Relaxed structures from a DFT study of one Mg atom on free-standing monolayer 1H-MoSe2 with a vacancy of one Mo and all its six Se neighbours

They can include metastable forms and reference structures, such as a clean host or a free molecule. Learned potentials proposed many of the starting structures, and made any amorphous part.

A slab (MgMo26Se48), relaxed in r2SCAN+rVV10:
75
Lattice="14.8664 8.5831 0 -14.8664 8.5831 0 0 0 17" pbc="T T F"
Se 1.552 4.589 6.817
Se -8.2 4.735 6.831
Se -4.876 4.682 6.831
Se -1.579 4.729 6.763
Se 4.92 4.705 6.788
Se -9.993 7.57 6.83
Se -6.595 7.614 6.831
Se -3.275 7.634 6.806
Se 0.011 7.644 6.811
Se 3.287 7.568 6.818
Se 6.619 7.604 6.805
Se 9.984 7.587 6.762
Se -8.296 10.463 6.806
Se -4.91 10.536 6.817
Se 1.656 10.539 6.808
Se 4.976 10.488 6.831
Se 8.375 10.466 6.831
Se -1.612 10.556 6.791
Se -6.612 13.336 6.81
Se 3.318 13.449 6.827
Se -3.199 13.526 6.813
Se -3 1.733 6.864
Se -11.873 10.256 7.145
Se 0.049 13.739 7.131
Mo -9.971 11.397 8.398
Mo 0.011 11.525 8.402
Mo -4.788 2.764 8.478
Mo -1.357 2.923 8.459
Mo 3.271 5.615 8.457
Mo -9.834 5.677 8.526
Mo -6.539 5.678 8.479
Mo -3.258 5.705 8.455
Mo -0.005 5.723 8.473
Mo 6.586 5.686 8.462
Mo 9.909 5.727 8.471
Mo 11.659 8.295 8.458
Mo 4.958 8.545 8.463
Mo -8.287 8.563 8.469
Mo -4.922 8.601 8.464
Mo -1.631 8.623 8.463
Mo 1.658 8.592 8.467
Mo 8.299 8.553 8.455
Mo -6.611 11.435 8.465
Mo 6.681 11.407 8.479
Mo -3.227 11.528 8.457
Mo 3.309 11.479 8.47
Mo 1.14 2.86 8.603
Mo -11.619 8.119 8.649
Mo 2.024 14.578 8.643
Mo -1.905 14.742 8.598
Mg 14.338 8.867 9.717
Se -4.858 4.696 10.114
Se -1.604 4.724 10.138
Se 4.909 4.668 10.092
Se -6.581 7.627 10.109
Se -3.272 7.632 10.113
Se 3.295 7.566 10.104
Se 6.623 7.602 10.112
Se 9.975 7.611 10.137
Se 0.008 7.654 10.12
Se 8.372 10.443 10.114
Se -8.331 10.479 10.084
Se -4.905 10.531 10.103
Se 4.973 10.469 10.11
Se -1.588 10.583 10.095
Se 1.627 10.56 10.086
Se -6.623 13.334 10.118
Se -2.91 1.681 10.15
Se -8.148 4.705 10.153
Se 1.576 4.676 10.17
Se -9.883 7.557 10.238
Se -12.973 9.624 10.232
Se 3.381 13.363 10.237
Se -3.261 13.464 10.169
Se 0.044 14.968 10.234

A slab (MgMo26Se48), relaxed in r2SCAN+rVV10:
75
Lattice="14.8664 8.5831 0 -14.8664 8.5831 0 0 0 17" pbc="T T F"
Se -1.605 4.657 6.846
Se 1.603 4.657 6.846
Se 8.263 4.77 6.848
Se -10.027 7.64 6.844
Se -0.001 7.624 6.849
Se 10.026 7.64 6.844
Se 6.602 13.352 6.848
Se -3.026 1.753 6.872
Se 3.024 1.753 6.872
Se -4.912 4.709 6.861
Se 4.91 4.709 6.861
Se -6.624 7.62 6.853
Se -3.286 7.619 6.854
Se 3.284 7.619 6.854
Se 6.622 7.62 6.853
Se -8.331 10.478 6.858
Se -4.956 10.506 6.851
Se 4.954 10.506 6.851
Se 8.329 10.478 6.858
Se -1.626 10.562 6.854
Se 1.624 10.562 6.854
Se -3.225 13.447 6.854
Se 3.224 13.447 6.854
Se -0.001 13.684 6.859
Mg -0.001 0.021 8.5
Mo -1.389 2.795 8.5
Mo 1.386 2.794 8.5
Mo -6.594 5.696 8.5
Mo -3.269 5.683 8.5
Mo -0.001 5.684 8.5
Mo 3.267 5.683 8.5
Mo 6.592 5.696 8.5
Mo 9.943 5.739 8.5
Mo -11.744 8.395 8.5
Mo 11.742 8.396 8.5
Mo -8.31 8.573 8.5
Mo -4.955 8.582 8.5
Mo -1.635 8.614 8.5
Mo 1.633 8.614 8.5
Mo 4.953 8.582 8.5
Mo 8.307 8.573 8.5
Mo -10.035 11.37 8.5
Mo -6.634 11.442 8.5
Mo 6.632 11.442 8.5
Mo 10.033 11.37 8.5
Mo -3.291 11.487 8.5
Mo 3.289 11.487 8.5
Mo -0.001 11.583 8.5
Mo 4.922 14.322 8.5
Mo -1.698 14.568 8.5
Mo 1.696 14.568 8.5
Se -3.026 1.753 10.128
Se 3.024 1.753 10.128
Se -4.912 4.709 10.139
Se 4.91 4.709 10.139
Se -6.624 7.62 10.147
Se -3.286 7.619 10.146
Se 3.284 7.619 10.146
Se 6.622 7.62 10.147
Se -8.331 10.478 10.142
Se -4.956 10.506 10.149
Se 4.954 10.506 10.149
Se 8.329 10.478 10.142
Se -1.626 10.562 10.146
Se 1.624 10.562 10.146
Se -3.225 13.447 10.146
Se 3.224 13.447 10.146
Se -0.001 13.684 10.141
Se -1.605 4.657 10.154
Se 1.603 4.657 10.154
Se 8.263 4.769 10.152
Se -10.027 7.64 10.156
Se -0.001 7.624 10.151
Se 10.026 7.64 10.156
Se 6.602 13.353 10.152

A slab (Mo26Se48, net moment 2 μB), relaxed in r2SCAN+rVV10:
74
Lattice="14.8664 8.5831 0 -14.8664 8.5831 0 0 0 17" pbc="T T F"
Se -1.616 4.73 6.816
Se 1.584 4.746 6.807
Se 8.207 4.758 6.847
Se -9.998 7.617 6.815
Se -6.635 7.622 6.85
Se 9.96 7.613 6.815
Se -0.019 7.677 6.847
Se 4.947 10.515 6.85
Se 6.616 13.344 6.848
Se -3.32 13.418 6.807
Se 3.269 13.43 6.815
Se 2.959 1.729 6.921
Se -4.912 4.709 6.858
Se 4.873 4.716 6.854
Se -3.308 7.64 6.851
Se 3.271 7.648 6.85
Se 6.594 7.625 6.851
Se 11.886 10.302 6.942
Se -8.375 10.481 6.862
Se -4.99 10.506 6.85
Se 8.331 10.479 6.859
Se -1.649 10.585 6.855
Se 1.601 10.592 6.861
Se -0.02 13.736 6.921
Mo -4.842 2.794 8.5
Mo 4.795 2.806 8.5
Mo -1.346 2.959 8.5
Mo 1.337 2.976 8.5
Mo -6.589 5.7 8.5
Mo -3.283 5.707 8.5
Mo -0.015 5.742 8.5
Mo 3.251 5.716 8.5
Mo 6.549 5.701 8.5
Mo 9.884 5.722 8.5
Mo -11.659 8.307 8.5
Mo 11.628 8.267 8.5
Mo -8.321 8.565 8.5
Mo -4.978 8.588 8.5
Mo -1.664 8.641 8.5
Mo 1.625 8.643 8.5
Mo 4.938 8.597 8.5
Mo 8.282 8.569 8.5
Mo -6.674 11.434 8.5
Mo 6.634 11.436 8.5
Mo -3.327 11.49 8.5
Mo 3.287 11.503 8.5
Mo -0.033 11.608 8.5
Mo 4.937 14.313 8.5
Mo -1.911 14.516 8.5
Mo 1.841 14.524 8.5
Se 2.959 1.729 10.079
Se -4.912 4.709 10.142
Se 4.873 4.716 10.146
Se -3.308 7.64 10.149
Se 3.271 7.648 10.149
Se 6.594 7.625 10.149
Se 11.886 10.302 10.058
Se -8.375 10.481 10.138
Se -4.99 10.506 10.149
Se 4.947 10.515 10.15
Se 8.331 10.479 10.141
Se -1.649 10.585 10.145
Se 1.601 10.592 10.138
Se -0.02 13.736 10.079
Se -1.616 4.731 10.184
Se 1.584 4.746 10.193
Se 8.206 4.758 10.153
Se -9.998 7.617 10.185
Se -6.635 7.622 10.15
Se 9.96 7.613 10.185
Se -0.019 7.677 10.153
Se 6.616 13.344 10.152
Se -3.32 13.418 10.193
Se 3.269 13.43 10.185
